Relaxed crystal structures

Sc3AlN2 (P63/mmc), relaxed in PBEsol:
{"group": "P6_3/mmc", "cell": {"a": 3.173, "c": 19.601}, "sites": [["Sc", "2a", 0, 0, 0], ["Sc", "4f", "1/3", "2/3", 0.1267], ["Al", "2b", 0, 0, 0.25], ["N", "4f", "1/3", "2/3", 0.5678]]}
